Relaxed crystal structures

BaGe3 (I4/mmm), relaxed in r2SCAN+rVV10:
{"group": "I4/mmm", "cell": {"a": 7.765, "c": 12.829}, "sites": [["Ba", "4d", 0, 0.5, 0.25], ["Ba", "4e", 0, 0, 0.1755], ["Ge", "8i", 0.3407, 0, 0], ["Ge", "16m", 0.1809, 0.1809, 0.4019]]}

RaGe3 (P63/mmc), relaxed in r2SCAN+rVV10:
{"group": "P6_3/mmc", "cell": {"a": 6.975, "c": 5.146}, "sites": [["Ra", "2d", "1/3", "2/3", 0.75], ["Ge", "6h", 0.1228, 0.2456, 0.25]]}

SrGe3 (R-3m), relaxed in r2SCAN+rVV10:
{"group": "R-3m", "cell": {"a": 4.068, "c": 41.132}, "sites": [["Sr", "6c", 0, 0, 0.0626], ["Ge", "6c", 0, 0, 0.3453], ["Ge", "6c", 0, 0, 0.2184], ["Ge", "6c", 0, 0, 0.4702]]}

RaGe3 (R-3m), relaxed in r2SCAN+rVV10:
{"group": "R-3m", "cell": {"a": 4.172, "c": 43.888}, "sites": [["Ra", "6c", 0, 0, 0.0644], ["Ge", "6c", 0, 0, 0.3439], ["Ge", "6c", 0, 0, 0.2142], ["Ge", "6c", 0, 0, 0.4719]]}

Ge (Fd-3m), relaxed in r2SCAN+rVV10:
{"group": "Fd-3m", "origin": 2, "cell": {"a": 15.201}, "sites": [["Ge", "8a", 0.125, 0.125, 0.125], ["Ge", "32e", 0.217, 0.217, 0.217], ["Ge", "96g", 0.1826, 0.1826, 0.3705]]}

CaGe3 (R-3m), relaxed in r2SCAN+rVV10:
{"group": "R-3m", "cell": {"a": 3.983, "c": 39.89}, "sites": [["Ca", "6c", 0, 0, 0.0619], ["Ge", "6c", 0, 0, 0.3463], ["Ge", "6c", 0, 0, 0.221], ["Ge", "6c", 0, 0, 0.4692]]}

CaGe3 (R-3m), relaxed in r2SCAN+rVV10:
{"group": "R-3m", "cell": {"a": 3.969, "c": 40.689}, "sites": [["Ca", "6c", 0, 0, 0.2693], ["Ge", "6c", 0, 0, 0.3469], ["Ge", "6c", 0, 0, 0.1134], ["Ge", "6c", 0, 0, 0.4698]]}
